Relaxed structures: GaAs0.875Sb0.125/GaAs on GaAs0.875Sb0.125(001)

Each layer is strained to the substrate's lattice, and an alloy is one quasirandom cell.

A superlattice of the two layers (As45Ga48Sb3), relaxed in r2SCAN:
96
Lattice="8.0723 0 0 0 8.0723 0 0 0 33.9228" pbc="T T T"
Ga 0.091 4.039 0.67
Ga 3.942 4.04 0.662
Ga 0.006 8.071 0.759
Ga 4.031 8.068 0.751
As 2.021 4.041 2.161
Sb 6.049 4.044 2.152
As 2.022 8.069 2.168
As 6.05 8.07 2.167
Ga 6.044 1.937 3.641
Ga 2.027 2.016 3.569
Ga 2.019 6.058 3.587
Ga 6.053 6.141 3.659
As 0.014 2.005 4.98
As 4.021 2.004 5.025
As 0.014 6.069 5.026
As 4.022 6.07 5.031
Ga 0.013 0.026 6.408
Ga 4.023 0.002 6.445
Ga 0.001 4.012 6.39
Ga 4.037 4.036 6.424
As 1.999 0.021 7.816
As 6.073 0.018 7.82
As 2.001 4.019 7.817
As 6.074 4.017 7.818
Ga 2.013 2.004 9.249
Ga 1.937 6.07 9.169
Ga 6.146 6.052 9.191
Ga 6.059 2.018 9.269
As 0.015 2.004 10.671
As 4.02 1.993 10.674
As 0.021 6.072 10.667
Sb 4.027 6.063 10.68
Ga 0.077 4.035 12.043
Ga 0.004 0.006 12.122
Ga 3.937 3.933 12.13
Ga 4.036 0.085 12.208
As 1.999 0.02 13.575
As 6.075 0.025 13.582
As 1.986 4.015 13.574
Sb 6.066 4.021 13.581
Ga 1.989 2.013 15.009
Ga 2.016 6.059 14.968
Ga 6.081 1.934 15.094
Ga 6.052 6.149 15.053
As 4.016 1.999 16.421
As 0.018 6.073 16.42
As 4.014 6.075 16.415
As 0.021 1.998 16.472
Ga 4.008 -0.001 17.843
Ga 0.001 4.047 17.825
Ga 4.034 4.037 17.804
Ga 0.026 8.059 17.862
As 2.023 4.041 19.224
As 6.049 4.04 19.217
As 6.049 8.067 19.222
As 2.022 8.067 19.271
Ga 2.019 2.027 20.638
Ga 6.053 2.018 20.619
Ga 2.022 6.044 20.648
Ga 6.05 6.054 20.628
As 4.04 2.021 22.032
As 8.068 2.021 22.029
As 4.04 6.051 22.041
As 8.068 6.051 22.033
Ga -0.001 0.001 23.43
Ga 4.037 0.002 23.433
Ga 4.039 4.034 23.437
Ga 8.07 4.035 23.434
As 2.017 0.001 24.833
As 6.055 0.001 24.833
As 2.017 4.035 24.833
As 6.055 4.035 24.832
Ga 2.018 2.019 26.235
Ga 6.055 2.021 26.231
Ga 2.018 6.053 26.234
Ga 6.054 6.052 26.229
As 4.04 2.022 27.632
As 8.069 2.021 27.633
As 4.04 6.051 27.632
As 8.068 6.05 27.631
Ga 4.047 0.001 29.024
Ga 8.062 -0.001 29.024
Ga -0.001 4.036 29.04
Ga 4.037 4.036 29.04
As 2.017 0.001 30.393
As 6.055 0.001 30.444
As 2.018 4.036 30.442
As 6.055 4.036 30.449
Ga 2.017 1.992 31.811
Ga 2.019 6.082 31.809
Ga 6.056 2.018 31.853
Ga 6.055 6.055 31.852
As 0.022 1.998 33.237
As 4.015 1.997 33.233
As 0.022 6.076 33.233
As 4.015 6.076 33.227
